Relaxed point defects in Zr3N4 (Pnma)

Each is one defect in a periodic cell, named by the atoms that it adds and removes. Nearby atoms may have rearranged, and its site needn't be the most stable one. Unless it was free, the lattice is the bulk crystal's, which may come from another functional.

Ti in place of one Zr atom (N48TiZr35, charge +2), loosely relaxed in r2SCAN:
84
Lattice="9.7969 0 0 0 9.8461 0 0 0 10.8171" pbc="T T T"
N 8.448 0.803 0.138
N 8.408 4.064 0.183
N 8.405 7.397 0.154
N 5.948 2.463 0.301
N 5.918 5.727 0.31
N 5.931 9.02 0.289
Zr 3.903 2.458 1.029
Zr 3.842 5.732 1.03
Zr 3.859 9.021 0.993
Zr 0.697 0.809 1.28
Zr 0.676 4.117 1.413
Zr 0.683 7.402 1.377
Zr 7.508 5.749 1.64
Zr 7.537 9.023 1.599
Zr 7.496 2.451 1.684
N 2.585 0.826 2.307
N 2.577 4.107 2.329
N 2.573 7.364 2.342
N 9.738 9.04 2.432
N 9.758 2.447 2.456
N 9.712 5.732 2.454
N 4.873 2.479 2.962
N 4.851 5.747 2.97
N 4.845 9.025 2.951
N 7.478 0.809 3.115
N 7.462 4.105 3.082
N 7.466 7.4 3.079
Zr 2.602 2.449 3.786
Zr 2.638 9.017 3.762
Zr 2.617 5.739 3.861
Zr 5.524 0.82 4.039
Zr 5.57 4.114 4.082
Zr 5.551 7.373 4.053
Zr 8.787 2.455 4.43
Zr 8.734 5.765 4.428
Zr 8.772 9.069 4.388
N 1.021 2.431 5.13
N 1.012 9.063 5.061
N 3.452 0.823 5.181
N 3.486 4.119 5.214
N 0.983 5.773 5.151
N 3.479 7.398 5.227
N 6.271 2.462 5.621
N 6.309 5.778 5.604
N 8.782 4.1 5.697
N 8.756 7.449 5.716
N 6.173 9.077 5.652
N 8.849 0.825 5.818
Ti 1.132 0.762 6.173
Zr 1.035 4.088 6.453
Zr 0.981 7.424 6.453
Zr 4.195 2.532 6.739
Zr 4.19 9.065 6.715
Zr 4.194 5.78 6.785
Zr 7.085 0.854 6.918
Zr 7.181 4.121 7.029
Zr 7.116 7.418 6.999
N 2.319 2.56 7.726
N 2.069 9.154 7.718
N 4.997 4.121 7.824
N 2.315 5.749 7.758
N 4.763 0.845 7.927
N 4.897 7.454 7.862
N 0.775 9.843 7.969
N 9.788 4.097 8.38
N 0.083 7.297 8.426
N 7.258 2.402 8.473
N 7.189 5.785 8.488
N 7.28 9.101 8.454
Zr 2.462 0.971 9.108
Zr 2.202 4.145 9.263
Zr 2.223 7.341 9.308
Zr 9.056 5.772 9.487
Zr 9.148 8.969 9.488
Zr 9.038 2.624 9.646
Zr 5.982 0.817 9.794
Zr 5.898 4.105 9.806
Zr 5.937 7.375 9.817
N 1.342 2.425 10.532
N 3.875 4.082 10.51
N 3.903 7.362 10.53
N 3.928 0.829 10.559
N 1.422 5.748 10.641
N 1.41 8.961 10.652

Ti in place of one Zr atom (N48TiZr35, charge +4), loosely relaxed in r2SCAN:
84
Lattice="9.7969 0 0 0 9.8461 0 0 0 10.8171" pbc="T T T"
N 8.38 4.11 0.248
N 8.546 0.82 0.332
N 5.919 2.421 0.339
N 5.912 5.752 0.315
N 8.457 7.425 0.292
N 5.909 9.031 0.339
N 0.928 9.232 0.779
Zr 3.845 2.458 1.043
Zr 3.858 5.718 1.037
Zr 3.888 9.014 1.101
Zr 0.749 7.141 1.231
Ti 0.79 1.288 1.28
Zr 0.692 4.155 1.391
Zr 7.575 2.465 1.597
Zr 7.528 5.73 1.613
Zr 7.498 9.04 1.57
N 2.466 0.833 2.309
N 2.592 4.137 2.353
N 2.53 7.434 2.354
N 0.012 2.48 2.503
N 9.763 5.741 2.503
N 4.828 2.45 2.982
N 4.89 5.773 2.954
N 4.87 9.045 2.988
N 7.48 4.096 3.109
N 7.589 7.486 3.141
N 7.584 0.763 3.151
Zr 2.57 2.482 3.816
Zr 2.59 5.775 3.833
Zr 2.663 9.047 3.888
Zr 5.558 0.858 4.064
Zr 5.562 4.114 4.051
Zr 5.567 7.378 4.062
Zr 8.729 2.454 4.448
Zr 8.732 5.755 4.444
Zr 8.474 9.029 4.622
N 0.848 9.032 4.933
N 0.976 2.443 5.148
N 0.984 5.769 5.144
N 3.499 0.809 5.182
N 3.468 4.108 5.22
N 3.509 7.413 5.187
N 6.259 2.452 5.639
N 6.266 5.741 5.627
N 6.332 9.022 5.643
N 8.762 4.107 5.74
N 8.731 7.358 5.846
N 8.73 0.858 5.861
Zr 0.979 0.792 6.408
Zr 1.022 4.104 6.447
Zr 0.978 7.422 6.401
Zr 4.184 2.48 6.737
Zr 4.207 5.695 6.748
Zr 4.194 9 6.743
Zr 7.065 0.842 7.037
Zr 7.131 4.084 7.019
Zr 7.071 7.343 7.043
N 2.288 8.992 7.647
N 2.294 2.468 7.737
N 2.305 5.682 7.731
N 4.775 0.815 7.919
N 4.942 4.086 7.861
N 4.838 7.365 7.898
N 0.052 4.076 8.427
N 0.156 0.767 8.494
N 7.202 2.422 8.543
N 7.199 5.741 8.527
N 0.119 7.395 8.47
N 7.162 9.025 8.538
Zr 2.41 0.812 9.063
Zr 2.353 7.297 9.105
Zr 2.28 4.083 9.229
Zr 9.119 2.423 9.474
Zr 9.093 5.713 9.459
Zr 9.007 9.009 9.463
Zr 5.844 0.821 9.818
Zr 5.951 4.083 9.834
Zr 5.878 7.375 9.826
N 3.899 4.082 10.53
N 1.52 8.862 10.53
N 3.834 0.781 10.575
N 3.855 7.397 10.564
N 1.415 2.478 10.727
N 1.424 5.679 10.656

Ti in place of one Zr atom (N48TiZr35, charge +3, atomic moments summing to 0.7 μB), loosely relaxed in r2SCAN:
84
Lattice="9.7969 0 0 0 9.8461 0 0 0 10.8171" pbc="T T T"
N 8.394 7.252 0.146
N 8.422 4.043 0.23
N 5.855 9.007 0.22
N 5.998 2.346 0.335
N 5.931 5.688 0.336
N 8.738 0.409 0.665
Zr 3.9 2.426 1.038
Zr 3.888 5.697 1.014
Zr 3.792 8.987 0.977
Zr 0.716 7.391 1.219
Ti 0.871 1.137 1.327
Zr 0.718 4.18 1.339
Zr 7.609 5.762 1.536
N 9.368 9.443 1.621
Zr 7.563 2.524 1.696
Zr 7.161 9.017 1.788
N 2.533 0.818 2.3
N 2.592 4.122 2.331
N 2.522 7.495 2.328
N 0.044 2.42 2.433
N 0.008 5.801 2.442
N 5.027 9.046 2.874
N 4.853 2.471 2.985
N 4.81 5.767 2.993
N 7.504 4.095 3.1
N 7.521 7.394 3.134
N 7.506 0.839 3.185
Zr 2.611 2.501 3.813
Zr 2.6 5.788 3.776
Zr 2.7 9.065 3.874
Zr 5.572 0.874 4.121
Zr 5.555 4.122 4.071
Zr 5.561 7.354 4.095
Zr 8.768 2.462 4.45
Zr 8.761 5.761 4.397
Zr 8.576 9.051 4.552
N 0.916 9.047 4.923
N 1.008 2.456 5.124
N 1.011 5.773 5.109
N 3.514 0.818 5.182
N 3.476 4.111 5.212
N 3.511 7.44 5.179
N 6.288 2.487 5.628
N 6.28 5.74 5.617
N 6.366 9.02 5.631
N 8.798 4.122 5.727
N 8.782 0.848 5.793
N 8.774 7.382 5.754
Zr 1.04 0.814 6.42
Zr 1.071 4.123 6.413
Zr 1.039 7.42 6.382
Zr 4.205 2.463 6.754
Zr 4.219 5.709 6.768
Zr 4.229 9.005 6.76
Zr 7.143 4.092 6.983
Zr 7.147 7.372 7.036
Zr 7.17 0.827 7.098
N 2.294 9.026 7.648
N 2.309 2.439 7.73
N 2.313 5.713 7.716
N 4.952 0.816 7.806
N 4.901 4.089 7.899
N 4.911 7.378 7.871
N 0.033 0.8 8.439
N 0.101 4.071 8.391
N 0.052 7.381 8.354
N 7.232 2.467 8.539
N 7.215 5.709 8.501
N 7.222 9.014 8.537
Zr 2.197 0.758 9.234
Zr 2.353 4.071 9.172
Zr 2.329 7.37 9.18
Zr 9.182 2.551 9.444
Zr 9.122 5.773 9.44
Zr 9.132 8.965 9.481
Zr 5.792 0.783 9.76
Zr 5.99 4.044 9.83
Zr 5.951 7.322 9.807
N 3.839 0.814 10.509
N 3.924 4.038 10.541
N 3.906 7.314 10.521
N 1.505 8.944 10.525
N 1.395 2.443 10.674
N 1.408 5.778 10.66

Ti in place of one Zr atom (N48TiZr35, charge -1, atomic moments summing to 0.8 μB), loosely relaxed in r2SCAN:
84
Lattice="9.7969 0 0 0 9.8461 0 0 0 10.8171" pbc="T T T"
N 8.405 0.818 0.198
N 8.385 4.093 0.188
N 8.385 7.385 0.191
N 5.885 2.432 0.287
N 5.904 5.743 0.302
N 5.885 9.052 0.288
Zr 3.817 2.439 0.968
Zr 3.844 5.742 1.01
Zr 3.818 9.046 0.97
Zr 0.68 0.805 1.325
Zr 0.684 4.091 1.332
Zr 0.683 7.372 1.331
Zr 7.539 2.443 1.599
Zr 7.551 5.729 1.589
Zr 7.537 9.016 1.598
N 2.578 0.816 2.307
N 2.566 4.093 2.327
N 2.566 7.382 2.328
N 9.714 2.456 2.441
N 9.717 5.734 2.429
N 9.715 9.019 2.442
N 4.837 2.457 2.945
N 4.836 9.021 2.947
N 4.825 5.74 2.973
N 7.47 0.815 3.094
N 7.466 4.1 3.088
N 7.466 7.375 3.087
Zr 2.635 2.446 3.817
Zr 2.642 5.731 3.812
Zr 2.633 9.016 3.815
Zr 5.569 0.817 4.048
Zr 5.573 4.091 4.05
Zr 5.575 7.389 4.052
Zr 8.765 2.448 4.408
Zr 8.747 5.74 4.394
Zr 8.761 9.033 4.41
N 1.028 2.451 5.118
N 1.008 5.737 5.094
N 1.025 9.027 5.114
N 3.507 0.821 5.207
N 3.494 4.098 5.219
N 3.493 7.386 5.216
N 6.309 2.468 5.589
N 6.302 5.74 5.605
N 6.316 9.013 5.586
N 8.822 0.819 5.736
N 8.8 4.103 5.721
N 8.801 7.38 5.719
Zr 1.058 4.098 6.417
Zr 1.062 7.381 6.415
Zr 1.113 0.813 6.506
Zr 4.21 2.446 6.771
Zr 4.213 5.74 6.769
Zr 4.209 9.032 6.77
Zr 7.161 0.824 6.991
Zr 7.155 4.109 6.991
Zr 7.16 7.388 6.994
N 2.33 5.749 7.728
N 5.044 0.818 7.771
N 2.345 2.396 7.779
N 2.341 9.083 7.755
N 4.955 4.096 7.858
N 4.959 7.389 7.854
N 0.11 0.826 8.434
N 0.091 4.097 8.39
N 0.089 7.396 8.388
N 7.237 2.467 8.483
N 7.234 5.744 8.488
N 7.238 9.023 8.485
Zr 2.25 4.074 9.215
Zr 2.247 7.467 9.214
Ti 2.105 0.874 9.321
Zr 9.106 2.47 9.491
Zr 9.142 5.753 9.468
Zr 9.116 9.039 9.491
Zr 5.902 0.817 9.764
Zr 5.944 4.096 9.81
Zr 5.943 7.386 9.809
N 3.793 0.817 10.385
N 3.884 4.102 10.52
N 3.882 7.383 10.519
N 1.397 2.443 10.635
N 1.381 5.741 10.642
N 1.384 9.033 10.646

Ti in place of one Zr atom (N96TiZr71), relaxed in r2SCAN:
168
Lattice="-9.7969 -9.8461 0 9.7969 -9.8461 0 -9.7969 0 10.8171" pbc="T T T"
N -1.393 -15.604 0.207
N -1.403 -12.314 0.199
N -1.404 -9.025 0.198
N 8.385 -9.024 0.203
N -1.404 -5.737 0.2
N -1.393 -2.446 0.206
N -3.886 -13.957 0.305
N -3.893 -10.669 0.304
N 5.906 -10.665 0.31
N -3.894 -7.382 0.304
N 5.905 -7.386 0.31
N -3.886 -4.095 0.305
Zr -5.946 -13.952 1.011
Zr 3.851 -13.946 1.011
Zr -5.964 -10.669 0.999
Zr 3.847 -10.666 1.017
Zr -5.966 -7.383 0.999
Zr 3.846 -7.385 1.017
Zr 0.684 -15.619 1.339
Zr 0.686 -2.433 1.339
Zr 0.672 -12.321 1.355
Zr 0.675 -9.028 1.354
Zr 0.672 -5.735 1.355
Ti -9.102 -9.024 1.457
Zr -2.249 -17.261 1.576
Zr -2.257 -13.966 1.597
Zr -2.263 -10.674 1.593
Zr 7.552 -10.646 1.575
Zr -2.263 -7.387 1.593
Zr -2.256 -4.093 1.596
N -7.23 -12.308 2.322
N 2.571 -12.309 2.326
N -7.3 -9.026 2.272
N 2.571 -9.027 2.328
N -7.232 -5.745 2.322
N 2.571 -5.744 2.326
N -0.005 -17.338 2.411
N -0.051 -13.971 2.441
N -0.058 -10.671 2.444
N -9.802 -10.562 2.41
N -0.058 -7.383 2.444
N -0.051 -4.083 2.441
N -4.96 -17.232 2.973
N -4.953 -13.954 2.967
N -4.981 -10.659 2.967
N 4.836 -10.665 2.974
N -4.982 -7.391 2.967
N -4.953 -4.097 2.967
N -2.321 -18.872 3.089
N -2.303 -15.614 3.086
N -2.329 -12.313 3.084
N -2.332 -9.026 3.085
N -2.329 -5.739 3.084
N -2.303 -2.438 3.085
Zr -7.165 -13.952 3.816
Zr -7.184 -10.669 3.799
Zr 2.634 -10.667 3.822
Zr -7.183 -7.383 3.801
Zr 2.634 -7.386 3.822
Zr -7.165 -4.099 3.816
Zr -4.226 -18.871 4.063
Zr -4.215 -15.593 4.059
Zr -4.23 -12.305 4.054
Zr -4.234 -9.024 4.056
Zr -4.23 -5.744 4.054
Zr -4.215 -2.456 4.058
Zr -1.05 -13.951 4.399
Zr -10.846 -10.66 4.393
Zr -1.049 -10.663 4.402
Zr -10.847 -7.392 4.395
Zr -1.05 -7.388 4.402
Zr -1.049 -4.1 4.398
N -8.792 -13.952 5.108
N 1.005 -13.947 5.108
N -8.798 -10.67 5.101
N 1.007 -10.665 5.112
N -8.798 -7.383 5.101
N 1.007 -7.388 5.112
N -6.302 -15.588 5.209
N -6.312 -12.305 5.205
N -6.322 -9.025 5.195
N 3.496 -9.026 5.216
N -6.312 -5.746 5.205
N -6.301 -2.463 5.208
N -3.49 -17.231 5.604
N -3.497 -13.949 5.604
N -13.287 -10.667 5.604
N -3.503 -10.667 5.602
N -3.503 -7.383 5.602
N -3.498 -4.102 5.604
N -10.807 -12.302 5.708
N -1.012 -12.306 5.71
N -10.806 -9.025 5.705
N -1.011 -9.024 5.722
N -10.808 -5.748 5.709
N -1.012 -5.742 5.71
Zr -8.754 -15.593 6.425
Zr -8.752 -12.31 6.421
Zr 1.043 -12.304 6.426
Zr -8.749 -9.025 6.418
Zr 1.054 -9.025 6.437
Zr -8.753 -5.741 6.42
Zr -5.58 -17.234 6.765
Zr -5.577 -13.953 6.757
Zr -5.583 -10.67 6.752
Zr -5.583 -7.384 6.752
Zr -5.577 -4.1 6.758
Zr -5.581 -0.82 6.765
Zr -2.639 -15.588 7.003
Zr -12.435 -12.309 7.002
Zr -2.639 -12.304 7.003
Zr -12.435 -9.026 7.006
Zr -2.643 -9.025 7.005
Zr -2.64 -5.747 7.003
N -7.475 -17.234 7.735
N -7.475 -13.951 7.732
N -7.479 -10.667 7.731
N -7.479 -7.384 7.731
N -7.476 -4.103 7.729
N -7.476 -0.816 7.734
N -4.847 -12.306 7.845
N -14.618 -9.026 7.838
N -4.852 -9.026 7.844
N -4.847 -5.746 7.845
N -4.841 -15.589 7.851
N -4.841 -2.463 7.851
N -9.744 -15.595 8.381
N -9.742 -12.312 8.377
N -9.744 -9.024 8.374
N 0.052 -9.024 8.393
N -9.742 -5.739 8.377
N -9.746 -2.455 8.379
N -12.371 -13.953 8.495
N -2.575 -13.943 8.495
N -12.369 -10.67 8.494
N -2.577 -10.665 8.497
N -12.369 -7.38 8.494
N -2.576 -7.384 8.498
Zr -7.536 -15.595 9.222
Zr -7.539 -12.307 9.225
Zr -7.54 -9.021 9.226
Zr -7.54 -5.734 9.226
Zr -7.536 -2.45 9.221
Zr -17.376 -9.019 9.287
Zr -10.473 -17.238 9.494
Zr -10.473 -13.953 9.467
Zr -10.475 -10.667 9.468
Zr -0.676 -10.654 9.492
Zr -10.475 -7.379 9.469
Zr -10.472 -4.094 9.466
Zr -13.644 -12.313 9.808
Zr -3.855 -12.304 9.805
Zr -13.648 -9.027 9.807
Zr -3.857 -9.027 9.805
Zr -13.645 -5.741 9.809
Zr -3.856 -5.75 9.804
N -5.904 -15.584 10.514
N -15.7 -12.316 10.513
N -5.909 -12.306 10.516
N -15.7 -9.028 10.514
N -5.911 -9.027 10.517
N -5.91 -5.748 10.516
N -8.386 -17.228 10.631
N -8.396 -13.959 10.628
N -18.18 -10.677 10.623
N -8.398 -10.671 10.622
N -8.397 -7.383 10.622
N -8.397 -4.096 10.628

Ti in place of one Zr atom (N96TiZr71, charge -2), relaxed in r2SCAN:
168
Lattice="-9.7969 -9.8461 0 9.7969 -9.8461 0 -9.7969 0 10.8171" pbc="T T T"
N -1.374 -15.585 0.189
N -1.393 -12.297 0.197
N -1.395 -9.02 0.204
N 8.408 -9.022 0.161
N -1.39 -5.747 0.203
N -1.372 -2.461 0.192
N -3.878 -13.952 0.306
N -3.887 -10.665 0.309
N 5.916 -10.659 0.313
N -3.889 -7.379 0.31
N 5.917 -7.384 0.312
N -3.882 -4.092 0.307
Zr -5.937 -13.949 1.014
Zr 3.855 -13.943 1.014
Zr -5.954 -10.663 1.001
Zr 3.855 -10.662 1.02
Zr -5.958 -7.383 1.001
Zr 3.857 -7.383 1.019
Zr 0.697 -15.646 1.327
Zr 0.67 -12.333 1.349
Zr 0.678 -5.71 1.349
Zr 0.708 -2.407 1.322
Ti -9.069 -9.029 1.415
Zr 0.674 -9.019 1.352
Zr -2.195 -17.275 1.576
Zr -2.229 -13.988 1.6
Zr -2.245 -10.68 1.596
Zr -2.246 -7.368 1.593
Zr -2.229 -4.062 1.594
Zr -2.191 -0.779 1.571
N -7.223 -12.299 2.33
N 2.572 -12.308 2.327
N -7.293 -9.021 2.279
N 2.576 -9.021 2.328
N -7.227 -5.742 2.325
N 2.577 -5.734 2.33
N -0.048 -17.334 2.405
N -0.072 -13.97 2.429
N -0.06 -10.669 2.435
N -9.841 -10.564 2.414
N -0.053 -7.374 2.445
N -0.061 -4.075 2.448
N -4.966 -17.228 2.981
N -4.953 -13.947 2.972
N -4.982 -10.654 2.971
N 4.829 -10.66 2.982
N -4.983 -7.387 2.971
N -4.955 -4.094 2.971
N -2.312 -18.872 3.126
N -2.297 -15.602 3.113
N -2.326 -12.3 3.092
N -2.327 -9.018 3.086
N -2.327 -5.739 3.09
N -2.299 -2.446 3.112
Zr -7.163 -13.945 3.819
Zr -7.182 -10.659 3.807
Zr 2.635 -10.661 3.818
Zr -7.18 -7.375 3.809
Zr 2.634 -7.379 3.819
Zr -7.162 -4.093 3.82
Zr -4.217 -18.866 4.067
Zr -4.211 -15.589 4.061
Zr -4.221 -12.298 4.056
Zr -4.223 -9.017 4.056
Zr -4.219 -5.739 4.054
Zr -4.208 -2.45 4.059
Zr -1.048 -13.961 4.397
Zr -1.039 -10.668 4.402
Zr -10.863 -10.647 4.388
Zr -10.862 -7.396 4.387
Zr -1.041 -7.383 4.405
Zr -1.052 -4.086 4.399
N -8.787 -13.946 5.11
N 1.005 -13.948 5.095
N -8.799 -10.661 5.102
N 1.008 -10.665 5.095
N -8.801 -7.377 5.095
N 1.01 -7.389 5.104
N -6.297 -15.585 5.218
N -6.306 -12.299 5.213
N -6.316 -9.02 5.199
N 3.494 -9.023 5.224
N -6.305 -5.743 5.211
N -6.298 -2.46 5.217
N -3.489 -17.226 5.607
N -3.495 -13.945 5.603
N -13.285 -10.664 5.606
N -3.502 -10.664 5.604
N -3.501 -7.385 5.603
N -3.494 -4.101 5.601
N -10.803 -12.296 5.731
N -1.005 -12.305 5.723
N -10.799 -9.018 5.742
N -1.004 -9.025 5.726
N -10.799 -5.742 5.737
N -1.009 -5.74 5.718
Zr -8.746 -15.596 6.43
Zr -8.755 -12.303 6.423
Zr 1.057 -12.298 6.433
Zr -8.755 -9.015 6.422
Zr 1.072 -9.028 6.448
Zr -8.75 -5.733 6.429
Zr -5.578 -17.234 6.77
Zr -5.577 -13.954 6.761
Zr -5.585 -10.671 6.755
Zr -5.582 -7.382 6.754
Zr -5.573 -4.098 6.759
Zr -5.576 -0.816 6.77
Zr -2.632 -15.591 7.007
Zr -12.428 -12.307 7.01
Zr -2.634 -12.308 7.004
Zr -12.427 -9.026 7.017
Zr -2.64 -9.027 7.003
Zr -2.634 -5.745 7.008
N -7.469 -17.225 7.729
N -7.467 -13.948 7.735
N -7.475 -10.67 7.732
N -7.474 -7.386 7.727
N -7.468 -4.101 7.722
N -7.469 -0.812 7.724
N -4.841 -12.303 7.849
N -14.609 -9.023 7.844
N -4.846 -9.025 7.844
N -4.839 -5.746 7.846
N -4.833 -15.586 7.853
N -4.832 -2.461 7.852
N -9.718 -15.597 8.38
N -9.734 -12.315 8.386
N -9.729 -9.021 8.394
N 0.096 -9.024 8.394
N -9.71 -5.729 8.399
N -9.695 -2.451 8.39
N -12.368 -13.956 8.496
N -2.567 -13.939 8.498
N -12.364 -10.67 8.501
N -2.572 -10.666 8.495
N -12.361 -7.375 8.501
N -2.574 -7.387 8.493
Zr -7.554 -15.607 9.226
Zr -7.545 -12.313 9.229
Zr -7.544 -9.012 9.225
Zr -7.555 -5.716 9.227
Zr -7.567 -2.437 9.225
Zr -7.612 -18.873 9.291
Zr -10.495 -17.254 9.52
Zr -10.47 -13.975 9.481
Zr -10.461 -10.671 9.478
Zr -0.7 -10.641 9.522
Zr -10.462 -7.365 9.482
Zr -10.473 -4.066 9.49
Zr -13.645 -12.307 9.814
Zr -3.857 -12.299 9.811
Zr -13.642 -9.023 9.814
Zr -3.86 -9.022 9.808
Zr -13.643 -5.738 9.814
Zr -3.858 -5.745 9.81
N -5.904 -15.584 10.517
N -15.704 -12.31 10.518
N -5.905 -12.303 10.518
N -15.699 -9.024 10.51
N -5.907 -9.023 10.518
N -5.908 -5.744 10.518
N -8.396 -13.944 10.628
N -8.394 -10.668 10.62
N -8.394 -7.392 10.63
N -8.397 -4.106 10.648
N -8.397 -17.231 10.659
N -18.194 -10.65 10.668

In in place of one Zr atom (InN48Zr35, charge -1), loosely relaxed in r2SCAN:
84
Lattice="9.7969 0 0 0 9.8461 0 0 0 10.8171" pbc="T T T"
N 8.394 0.822 0.195
N 8.371 4.107 0.196
N 8.368 7.382 0.199
N 5.905 2.458 0.302
N 5.897 5.741 0.301
N 5.905 9.026 0.303
Zr 3.854 2.45 0.995
Zr 3.843 5.741 1.01
Zr 3.856 9.036 0.995
Zr 0.672 0.821 1.336
Zr 0.676 4.091 1.349
Zr 0.674 7.391 1.353
Zr 7.529 2.452 1.601
Zr 7.525 5.734 1.601
Zr 7.532 9.017 1.597
N 2.571 0.819 2.318
N 2.576 4.105 2.33
N 2.574 7.377 2.332
N 9.726 2.451 2.439
N 9.72 5.74 2.443
N 9.727 9.033 2.441
N 4.85 2.457 2.963
N 4.859 5.744 2.957
N 4.848 9.029 2.966
N 7.466 0.819 3.078
N 7.471 4.098 3.086
N 7.472 7.386 3.085
Zr 2.647 2.455 3.814
Zr 2.649 5.74 3.828
Zr 2.646 9.021 3.812
Zr 5.587 0.822 4.072
Zr 5.576 4.101 4.062
Zr 5.581 7.389 4.062
Zr 8.753 2.462 4.397
Zr 8.761 5.742 4.399
Zr 8.755 9.024 4.398
N 1.017 2.458 5.094
N 1.023 5.741 5.112
N 1.018 9.027 5.095
N 3.509 0.823 5.206
N 3.519 4.107 5.204
N 3.513 7.38 5.208
N 6.324 2.466 5.601
N 6.314 5.74 5.607
N 6.325 9.014 5.599
N 8.803 0.821 5.686
N 8.801 4.102 5.713
N 8.804 7.385 5.711
Zr 1.069 0.82 6.435
Zr 1.059 4.089 6.43
Zr 1.066 7.395 6.43
Zr 4.229 2.451 6.769
Zr 4.224 5.737 6.771
Zr 4.233 9.022 6.771
Zr 7.211 0.824 7.03
Zr 7.168 4.108 7
Zr 7.174 7.384 7.003
N 2.316 2.504 7.679
N 2.33 5.741 7.746
N 2.317 8.976 7.679
N 5.024 0.817 7.807
N 4.968 4.101 7.848
N 4.974 7.379 7.846
N 9.75 0.82 8.317
N 0.041 4.108 8.38
N 0.035 7.379 8.377
N 7.217 2.479 8.502
N 7.219 5.743 8.499
N 7.218 9.009 8.504
In 2.173 0.818 9.233
Zr 2.241 4.089 9.236
Zr 2.235 7.404 9.247
Zr 9.107 2.47 9.477
Zr 9.114 5.742 9.477
Zr 9.106 9.019 9.475
Zr 5.921 0.817 9.797
Zr 5.95 4.1 9.805
Zr 5.951 7.379 9.807
N 3.88 0.818 10.485
N 3.885 4.095 10.511
N 3.885 7.386 10.512
N 1.396 5.742 10.621
N 1.337 2.529 10.663
N 1.34 8.945 10.662

In in place of one Zr atom (InN48Zr35, charge +1), loosely relaxed in r2SCAN:
84
Lattice="9.7969 0 0 0 9.8461 0 0 0 10.8171" pbc="T T T"
N 8.442 0.87 0.116
N 8.392 4.113 0.162
N 8.352 7.421 0.194
N 5.928 2.48 0.28
N 5.902 5.776 0.312
N 5.945 9.053 0.278
Zr 3.858 2.47 0.961
Zr 3.832 5.772 1.038
Zr 3.909 9.063 0.99
Zr 0.643 0.808 1.324
Zr 0.677 4.078 1.375
Zr 0.679 7.37 1.407
Zr 7.526 2.452 1.607
Zr 7.496 5.718 1.65
Zr 7.446 9.008 1.712
N 2.577 0.784 2.291
N 2.571 4.116 2.342
N 2.576 7.359 2.334
N 9.708 2.445 2.429
N 9.677 9.041 2.431
N 9.686 5.753 2.452
N 4.842 2.449 2.94
N 4.905 8.998 2.934
N 4.861 5.728 2.963
N 7.457 0.829 3.1
N 7.459 4.077 3.082
N 7.459 7.365 3.095
Zr 2.646 2.447 3.744
Zr 2.654 8.976 3.767
Zr 2.637 5.713 3.876
Zr 5.539 0.818 4.037
Zr 5.553 4.097 4.06
Zr 5.573 7.358 4.103
Zr 8.785 2.399 4.402
Zr 8.741 5.697 4.426
Zr 8.777 8.989 4.426
N 1.033 2.46 5.015
N 1.026 8.904 5.024
N 0.99 5.681 5.146
N 3.434 0.796 5.198
N 3.507 4.095 5.226
N 3.535 7.339 5.211
N 6.196 2.425 5.624
N 6.312 5.704 5.61
N 6.275 9.008 5.601
N 8.757 4.023 5.722
N 8.78 7.348 5.72
N 8.852 0.771 5.767
Zr 1.268 0.771 6.227
Zr 0.998 4.028 6.455
Zr 1.029 7.348 6.46
Zr 4.215 2.436 6.752
Zr 4.207 5.716 6.784
Zr 4.219 8.972 6.771
Zr 7.085 0.795 6.917
Zr 7.137 4.079 7.005
Zr 7.192 7.372 7.05
N 2.269 8.967 7.658
N 4.969 0.802 7.81
N 2.142 2.45 7.754
N 2.329 5.771 7.767
N 4.992 7.374 7.843
N 4.914 4.042 7.874
N 0.797 1.77 8.018
N 7.311 2.405 8.443
N 0.079 4.248 8.418
N 9.785 7.414 8.406
N 7.184 5.715 8.5
N 7.278 9.081 8.462
In 2.25 0.673 9.302
Zr 2.22 4.164 9.299
Zr 2.188 7.391 9.26
Zr 9.156 2.549 9.498
Zr 9.061 5.724 9.508
Zr 9.003 8.863 9.687
Zr 5.991 0.845 9.759
Zr 5.939 4.131 9.823
Zr 5.905 7.391 9.812
N 3.933 0.833 10.483
N 3.899 4.141 10.531
N 3.868 7.421 10.51
N 1.265 8.971 10.638
N 1.376 2.574 10.693
N 1.409 5.766 10.653
